Relaxed structures: I-42m Cu2ZnGeS4(001) on P-43m Cu3TaS4(100)

2 cells of Cu2ZnGeS4(001) on 2 of Cu3TaS4(100), with [1-10] along [011]; the film is strained by +3.5% and +3.5% in the plane and −4.6% along its normal. The learned potential PET-MAD placed the film on the substrate, for up to three pairs of terminations. DFT then relaxed up to 6 Å on each side of the interface, with the rest of the substrate held and the rest of the film rigid, and the same atoms of each slab alone.

The interface (44 Cu, 10 Ge, 72 S, 8 Ta and 10 Zn atoms), relaxed in r2SCAN+rVV10:
144
Lattice="5.4481 5.4481 0 -5.4481 5.4481 0 0 0 60.48" pbc="T T F"
Cu 2.723 2.725 7.448
S 1.382 1.383 8.611
S -1.34 4.108 8.606
S 1.344 6.791 8.602
S -1.38 9.514 8.608
Ta -2.722 2.724 9.789
Cu 0.003 2.796 9.94
Cu 2.644 5.447 9.94
Cu -2.652 5.451 9.938
Cu 0 8.092 9.941
Ta 2.726 2.725 9.98
S 4.034 6.858 11.184
S 1.412 9.481 11.185
S 1.392 4.053 11.3
S -1.396 6.84 11.3
Cu 2.724 8.171 12.592
Cu 2.723 2.724 12.67
S 1.391 1.391 14.018
S -1.391 4.057 14.018
S 4.057 4.057 14.018
S 1.391 6.839 14.018
Ta -2.724 2.724 15.352
Cu 0 2.724 15.352
Ta 2.724 2.724 15.352
Cu -2.724 5.448 15.352
Cu 2.724 5.448 15.352
Cu 0 8.172 15.352
S -1.391 1.391 16.685
S -4.057 4.057 16.685
S 1.391 4.057 16.685
S -1.391 6.839 16.685
Cu -2.724 2.724 18.076
Cu 2.724 2.724 18.076
S 1.391 1.391 19.466
S -1.391 4.057 19.466
S 4.057 4.057 19.466
S 1.391 6.839 19.466
Ta -2.724 2.724 20.8
Cu 0 2.724 20.8
Ta 2.724 2.724 20.8
Cu -2.724 5.448 20.8
Cu 2.724 5.448 20.8
Cu 0 8.172 20.8
S -1.391 1.391 22.133
S -4.057 4.057 22.133
S 1.391 4.057 22.133
S -1.391 6.839 22.133
Cu -2.722 2.726 23.498
Cu 2.727 2.726 23.552
S 4.032 4.043 24.931
S -1.399 4.056 24.851
S 1.407 6.845 24.853
S -4.024 6.857 24.932
Ta -2.719 2.727 26.203
Cu 0.004 2.758 26.155
Cu -2.681 5.449 26.184
Cu 2.692 5.452 26.185
Cu 0.006 8.144 26.156
Ta -2.719 8.175 26.338
S -1.357 1.384 27.512
S 1.306 4.124 27.482
S -1.296 6.778 27.482
S 1.367 9.518 27.512
Cu -2.718 2.728 28.924
Cu 0.007 5.453 28.855
Cu 0.004 0.006 29.02
S 3.969 4.082 29.956
S -3.958 6.824 29.956
S -1.372 4.131 30.066
S 1.384 6.775 30.066
Zn 0.074 2.676 31.315
Ge 2.765 5.425 31.293
Ge -2.753 5.481 31.293
Zn -0.063 8.23 31.315
S -4.033 4.139 32.6
S 1.431 4.148 32.61
S -1.42 6.758 32.61
S 4.044 6.767 32.6
Cu 0.005 0.004 33.827
Cu -2.719 2.727 33.832
Cu 0.005 5.452 33.829
Cu -2.719 8.175 33.841
S 1.316 1.413 35.066
S -1.306 4.043 35.066
S 1.316 6.861 35.066
S -1.306 9.491 35.066
Ge 0.009 2.731 36.362
Zn -2.715 5.455 36.361
Zn 2.733 5.455 36.361
Ge 0.009 8.179 36.362
S -1.307 1.421 37.66
S 1.323 4.044 37.658
S -1.307 6.869 37.66
S 1.323 9.492 37.658
Cu -2.719 2.729 38.884
Cu 2.729 2.729 38.884
Cu -5.443 5.451 38.884
Cu 0.005 5.451 38.884
S -1.408 4.137 40.114
S 4.04 4.137 40.114
S -4.03 6.767 40.114
S 1.418 6.766 40.114
Zn 0.009 2.731 41.408
Ge -2.715 5.455 41.41
Ge 2.733 5.455 41.41
Zn 0.009 8.179 41.408
S -4.031 4.145 42.707
S 1.417 4.145 42.707
S -1.401 6.768 42.705
S 4.047 6.768 42.705
Cu 0.005 0.005 43.932
Cu -2.719 2.727 43.932
Cu 0.005 5.453 43.932
Cu -2.719 8.175 43.932
S 1.316 1.413 45.162
S -1.306 4.043 45.161
S 1.316 6.861 45.162
S -1.306 9.491 45.161
Ge 0.009 2.731 46.457
Zn -2.715 5.455 46.456
Zn 2.733 5.455 46.456
Ge 0.009 8.179 46.457
S -1.307 1.421 47.755
S 1.323 4.044 47.753
S -1.307 6.869 47.755
S 1.323 9.492 47.753
Cu -2.722 2.726 48.996
Cu 2.726 2.726 48.996
Cu -5.443 5.451 48.973
Cu 0.005 5.451 48.973
S -1.398 4.145 50.208
S 4.05 4.145 50.208
S -4.043 6.761 50.207
S 1.405 6.761 50.207
Ge -2.717 5.455 51.521
Ge 2.731 5.455 51.521
Zn 0.007 2.731 51.558
Zn 0.007 8.179 51.558
S -3.891 4.042 52.851
S 1.557 4.042 52.851
S -1.547 6.87 52.851
S 3.901 6.87 52.851
Cu 0.014 0.019 53.06
Cu 0.014 5.467 53.06

The strained slab of I-42m Cu2ZnGeS4(001) alone (20 Cu, 10 Ge, 40 S and 10 Zn atoms), relaxed in r2SCAN+rVV10:
80
Lattice="5.4481 5.4481 0 -5.4481 5.4481 0 0 0 38.4" pbc="T T F"
Cu 0.004 0.01 7.515
Cu 0.004 5.458 7.514
S -1.544 4.04 7.739
S 3.904 4.04 7.74
S -3.893 6.873 7.74
S 1.555 6.873 7.739
Zn 0.005 2.732 9.052
Ge -2.719 5.455 9.078
Ge 2.728 5.456 9.078
Zn 0.005 8.18 9.052
S -4.035 4.145 10.397
S 1.413 4.145 10.397
S -1.403 6.766 10.396
S 4.045 6.765 10.396
Cu 0.003 0.006 11.622
Cu -2.72 2.729 11.622
Cu 2.728 2.729 11.622
Cu 0.003 5.454 11.621
S 1.314 1.416 12.856
S -1.309 4.046 12.855
S 1.314 6.864 12.856
S -1.309 9.494 12.855
Zn -2.718 5.458 14.15
Zn 2.73 5.458 14.15
Ge 0.007 2.734 14.151
Ge 0.007 8.182 14.151
S -1.31 1.424 15.449
S 1.32 4.047 15.447
S -1.31 6.872 15.449
S 1.32 9.495 15.447
Cu 0.002 0.006 16.673
Cu -2.722 2.732 16.674
Cu 2.726 2.732 16.674
Cu 0.002 5.454 16.673
S -1.41 4.14 17.903
S 4.038 4.14 17.903
S -4.033 6.77 17.903
S 1.415 6.77 17.903
Zn 0.006 2.734 19.197
Ge -2.717 5.458 19.199
Ge 2.731 5.458 19.199
Zn 0.006 8.182 19.197
S -4.034 4.148 20.497
S 1.414 4.148 20.497
S -1.404 6.771 20.495
S 4.044 6.771 20.495
Cu 0.002 0.008 21.721
Cu -2.722 2.73 21.721
Cu 2.726 2.73 21.721
Cu 0.002 5.456 21.721
S 1.314 1.416 22.951
S -1.309 4.046 22.95
S 1.314 6.864 22.951
S -1.309 9.494 22.95
Ge 0.007 2.734 24.246
Zn -2.718 5.458 24.245
Zn 2.73 5.458 24.245
Ge 0.007 8.182 24.246
S -1.31 1.424 25.544
S 1.32 4.047 25.542
S -1.31 6.872 25.544
S 1.32 9.495 25.542
Cu 0.002 0.006 26.762
Cu -2.725 2.73 26.786
Cu 2.723 2.729 26.786
Cu 0.002 5.454 26.762
S -1.401 4.148 27.997
S 4.047 4.148 27.997
S -4.046 6.764 27.997
S 1.402 6.764 27.997
Zn 0.005 2.734 29.347
Ge -2.72 5.458 29.31
Ge 2.728 5.458 29.31
Zn 0.005 8.182 29.347
S -3.894 4.045 30.64
S 1.554 4.045 30.64
S -1.549 6.873 30.64
S 3.899 6.873 30.64
Cu 0.012 0.022 30.849
Cu 0.012 5.47 30.849
